Relaxed structures from a DFT study of an interstitial O2 molecule in amorphous In-Ga oxide (In:Ga = 1:5)

They can include metastable forms and reference structures, such as a clean host or a free molecule. Learned potentials proposed many of the starting structures, and made any amorphous part.

A periodic cell (Ga60In12O110, charge -2), relaxed in HSE06:
182
Lattice="12.9408 0 0 0 12.9408 0 0 0 12.9408" pbc="T T T"
O 9.541 12.307 0.105
Ga 6.154 5.353 0.229
O 6.032 8.621 0.244
In 12.119 8.256 0.271
Ga 9.994 1.197 0.446
Ga 5.134 10.3 0.436
O 8.205 1.635 0.549
O 5.758 1.99 0.474
O 2.922 2.242 0.49
Ga 7.858 8.378 0.508
O 1.119 8.593 0.729
O 7.542 4.259 0.807
O 8.397 10.085 0.765
O 6.337 11.772 0.841
Ga 5.225 0.297 1.041
O 12.933 6.242 1.128
O 11.622 0.638 1.245
O 0.092 3.519 1.209
O 1.384 12.005 1.286
O 10.418 2.807 1.393
Ga 9.37 4.298 1.354
O 10.477 8.301 1.435
O 11.754 10.865 1.372
Ga 1.912 3.421 1.474
Ga 1.936 6.847 1.465
O 2.823 5.065 1.555
In 2.22 10.123 1.683
Ga 7.044 2.571 1.805
O 8.038 7.087 1.77
O 5.571 5.951 1.931
Ga 12.047 2.241 2.186
O 10.417 5.549 2.206
In 9.909 10.227 2.196
O 4.41 10.464 2.205
Ga 12.707 12.396 2.202
O 3.052 8.085 2.532
O 4.366 0.312 2.655
Ga 4.303 4.801 2.707
Ga 9.701 7.256 2.846
O 6.844 1.043 2.929
O 0.528 1.163 2.856
O 5.432 3.312 2.934
Ga 12.206 5.883 2.896
O 8.389 3.306 3.027
Ga 6.793 6.82 3.156
O 1.916 3.316 3.32
O 1.187 6.512 3.369
O 9.668 11.955 3.389
Ga 4.415 8.964 3.45
O 1.251 9.727 3.54
O 6.147 8.446 3.695
O 9.192 8.961 3.697
Ga 5.003 11.781 3.675
Ga 7.971 12.737 3.669
O 11.388 7.284 3.849
O 6.83 11.324 3.853
Ga 5.062 1.695 4.03
O 11.229 2.294 4.004
O 12.363 11.793 3.994
Ga 1.699 1.62 4.213
O 8.524 6.334 4.179
Ga 1.794 8.07 4.246
Ga 9.447 2.388 4.308
O 12.627 4.656 4.281
O 3.462 5.212 4.311
Ga 1.611 4.848 4.372
In 7.2 4.148 4.557
O 4.209 10.41 4.644
O 6.083 5.821 4.659
Ga 1.006 11.163 4.723
In 7.592 9.654 4.832
O 1.969 12.724 4.894
O 3.395 1.962 4.974
Ga 10.753 11.512 4.984
O 5.054 0.068 5.14
O 8.64 0.89 5.066
O 3.479 8.086 5.125
Ga 12.175 3.188 5.331
O 6.125 2.624 5.398
Ga 11.763 8.155 5.383
O 9.015 3.696 5.517
In 4.401 6.344 5.692
O 0.833 2.369 5.787
O 0.545 7.559 5.836
O 11.578 9.954 5.765
O 9.023 10.95 5.847
Ga 8.848 6.821 5.899
Ga 3.405 0.317 5.972
O 1.779 10.171 6.03
O 7.585 8.076 6.318
Ga 3.734 9.861 6.333
O 1.542 4.887 6.353
O 10.789 12.776 6.465
O 10.396 7.669 6.626
Ga 8.828 12.632 6.609
Ga 6.713 1.746 6.841
O 11.328 3.348 6.938
O 5.82 9.92 6.925
O 6.984 12.86 6.877
Ga 1.914 3.082 7.195
Ga 0.622 6.245 7.221
O 3.852 11.702 7.192
Ga 9.445 3.741 7.341
O 9.003 5.624 7.317
Ga 5.699 11.7 7.519
O 2.733 1.093 7.636
Ga 1.317 9.452 7.624
O 4.413 6.378 7.691
In 10.641 9.637 7.705
O 8.024 2.642 7.837
O 3.08 8.821 7.753
Ga 7.08 8.912 7.879
O 3.579 3.495 7.979
O 12.659 8.857 8.187
O 5.686 1.958 8.35
O 12.002 6.005 8.336
Ga 11.004 12.824 8.326
Ga 10.204 6.506 8.432
O 8.574 9.881 8.404
O 9.125 12.742 8.518
Ga 4.51 4.846 8.732
O 1.515 6.813 8.739
O 1.475 10.949 8.651
Ga 2.616 12.363 8.705
O 0.886 3.239 8.78
Ga 11.957 3.203 8.774
O 11.397 11.156 8.945
Ga 3.982 1.831 9.034
Ga 3.283 7.377 8.95
O 10.206 3.763 9.102
O 11.798 1.289 9.171
O 6.331 4.71 9.15
O 6.341 11.498 9.213
O 6.63 7.844 9.35
Ga 6.933 2.919 9.424
O 10.463 8.178 9.45
Ga 8.152 11.455 9.412
O 4.148 12.937 9.604
In 12.716 7.509 9.796
O 1.375 0.125 9.979
O 9.028 6.006 9.95
Ga 7.179 6.138 9.974
O 3.741 5.792 10.081
In 0.146 10.853 10.244
O 3.661 8.42 10.455
O 3.196 2.593 10.577
Ga 1.371 3.058 10.646
O 8.19 2.896 10.809
O 12.112 3.622 10.762
Ga 5.339 12.241 10.85
O 5.75 2.31 10.879
Ga 10.02 3.313 10.912
O 0.828 8.942 10.938
Ga 9.715 9.187 10.869
Ga 12.155 1.098 11.032
O 8.63 10.659 10.995
O 1.798 12.102 11.016
In 5.596 8.472 11.124
O 12.093 12.249 11.449
O 7.099 12.87 11.387
O 5.61 10.534 11.526
Ga 9.876 6.341 11.56
O 11.732 6.737 11.575
O 10.51 1.681 11.659
O 1.548 4.581 11.716
O 6.512 6.42 11.679
O 0.719 1.752 11.829
Ga 3.193 5.426 11.8
O 11.223 9.715 11.813
Ga 7.198 1.724 11.942
O 8.922 7.87 11.949
Ga 2.413 8.658 11.903
Ga 4.359 2.594 12.157
O 4.232 0.063 12.395
O 10.075 4.692 12.355
O 4.632 4.459 12.496
In 12.485 4.766 12.526
Ga 7.861 11.573 12.617
In 2.118 0.366 12.725
O 2.76 6.971 12.656
Ga 11.092 11.399 12.676
O 3.306 9.966 12.835

A periodic cell (Ga60In12O108), relaxed in r2SCAN:
180
Lattice="12.9408 0 0 0 12.9408 0 0 0 12.9408" pbc="T T T"
O 9.598 12.307 0.085
In 12.188 8.25 0.231
Ga 6.205 5.398 0.265
O 6.031 8.646 0.298
Ga 10.023 1.192 0.446
O 2.966 2.291 0.449
O 8.247 1.67 0.531
O 5.777 1.99 0.453
Ga 7.861 8.381 0.522
Ga 5.135 10.352 0.454
O 7.58 4.274 0.819
O 8.455 10.071 0.777
O 1.14 8.562 0.916
O 6.41 11.762 0.886
O 0.162 3.37 1.085
O 0.014 6.181 1.141
Ga 5.338 0.309 1.163
O 11.695 0.614 1.178
O 1.412 11.989 1.278
O 10.473 2.791 1.395
Ga 9.385 4.258 1.42
O 10.547 8.278 1.433
O 11.827 10.848 1.378
Ga 1.957 3.451 1.463
Ga 1.952 6.851 1.532
O 2.854 5.085 1.575
Ga 7.053 2.595 1.802
O 8.054 7.098 1.797
In 2.251 10.122 1.79
O 5.594 5.982 1.952
Ga 12.096 2.215 2.181
O 10.43 5.539 2.208
In 9.977 10.194 2.202
Ga 12.746 12.389 2.219
O 4.438 10.508 2.252
O 4.341 0.364 2.714
Ga 4.341 4.82 2.723
O 3.095 8.089 2.659
O 6.845 0.985 2.812
O 0.579 1.145 2.843
Ga 9.722 7.248 2.843
O 5.434 3.302 2.912
Ga 12.215 5.898 2.909
O 8.419 3.287 3.033
Ga 6.799 6.835 3.184
O 1.934 3.315 3.306
O 1.189 6.532 3.4
O 9.684 11.919 3.409
Ga 4.457 9.014 3.499
Ga 7.979 12.725 3.617
O 9.233 8.943 3.726
O 1.298 9.759 3.688
Ga 4.983 11.822 3.745
O 6.17 8.463 3.75
O 11.387 7.272 3.885
O 6.82 11.345 3.935
O 11.272 2.245 3.998
O 12.395 11.825 4.015
Ga 5.022 1.767 4.07
Ga 1.71 1.642 4.227
O 8.533 6.297 4.2
Ga 9.486 2.353 4.308
O 12.639 4.639 4.265
O 3.472 5.233 4.306
Ga 1.821 8.066 4.313
Ga 1.625 4.855 4.355
In 7.304 4.209 4.606
O 6.078 5.82 4.672
O 4.165 10.446 4.697
Ga 1.007 11.202 4.834
In 7.625 9.655 4.853
O 1.993 12.769 4.92
O 8.637 0.87 5.026
Ga 10.798 11.536 4.99
O 3.384 2.049 5.067
O 5.044 0.13 5.192
Ga 12.174 3.184 5.332
O 3.457 8.119 5.291
O 6.181 2.65 5.372
Ga 11.775 8.209 5.381
O 9.109 3.669 5.533
In 4.397 6.322 5.737
O 0.851 2.406 5.79
O 11.645 10.002 5.815
Ga 8.873 6.825 5.911
O 0.546 7.634 5.885
O 9.104 10.893 5.939
Ga 3.399 0.379 6.021
O 1.599 4.957 6.322
O 1.768 10.38 6.269
O 7.603 8.074 6.352
Ga 3.728 9.823 6.38
O 10.784 12.818 6.467
O 10.395 7.736 6.63
Ga 8.843 12.642 6.597
Ga 6.728 1.736 6.814
O 7.014 12.84 6.802
O 5.763 9.903 6.936
O 11.359 3.313 6.964
Ga 1.966 3.183 7.135
Ga 0.654 6.286 7.205
O 3.886 11.752 7.25
O 9.067 5.616 7.323
Ga 9.499 3.734 7.378
Ga 5.746 11.702 7.469
In 10.383 9.727 7.608
O 2.722 1.091 7.732
O 4.422 6.446 7.743
O 8.018 2.678 7.834
O 3.658 3.523 7.901
Ga 7.003 8.876 7.902
Ga 1.378 9.706 7.888
O 3.096 9.002 7.952
O 5.695 1.825 8.342
O 12.017 6.086 8.323
Ga 10.943 12.854 8.34
Ga 10.209 6.583 8.44
O 8.386 9.978 8.425
O 12.76 9.089 8.538
O 9.061 12.831 8.529
O 0.955 3.317 8.716
O 1.562 6.809 8.733
Ga 2.767 12.357 8.668
Ga 12.046 3.098 8.759
Ga 4.482 4.885 8.775
Ga 3.305 7.434 9.002
O 11.153 11.154 8.952
O 11.941 1.195 9.146
Ga 3.999 1.893 9.059
O 1.437 11.232 9.055
O 10.323 3.701 9.172
O 6.305 4.681 9.183
O 6.235 11.677 9.224
Ga 6.903 2.882 9.405
O 6.593 7.81 9.37
O 10.385 8.257 9.391
Ga 8.061 11.561 9.472
In 12.803 7.417 9.84
O 3.913 0.099 9.899
O 9.034 5.977 9.945
Ga 7.177 6.113 9.987
O 3.767 5.858 10.135
In 12.72 10.567 10.231
O 3.295 2.833 10.527
O 3.641 8.467 10.526
Ga 1.431 3.112 10.612
O 8.15 2.875 10.804
O 12.388 3.327 10.819
O 5.733 2.23 10.859
Ga 9.947 3.241 10.92
Ga 9.658 9.198 10.855
Ga 5.321 12.257 10.899
Ga 12.249 1.138 11.04
O 8.565 10.656 11.003
In 5.599 8.459 11.173
O 0.762 8.838 11.174
O 1.119 1.347 11.359
O 7.127 12.846 11.395
O 5.601 10.537 11.535
O 12.329 12.228 11.479
O 10.556 1.634 11.634
Ga 9.871 6.304 11.565
O 11.733 6.689 11.559
O 6.564 6.445 11.71
O 1.58 4.603 11.759
O 11.209 9.773 11.76
Ga 3.221 5.463 11.853
Ga 7.194 1.693 11.952
O 8.955 7.859 11.971
Ga 2.442 8.661 11.994
Ga 4.408 2.686 12.148
O 10.15 4.618 12.301
O 4.688 4.508 12.525
In 12.488 4.729 12.532
O 4.258 12.849 12.549
Ga 7.906 11.552 12.641
O 2.822 6.998 12.745
Ga 11.196 11.469 12.702
In 2.241 0.376 12.859
O 3.284 10.017 12.892
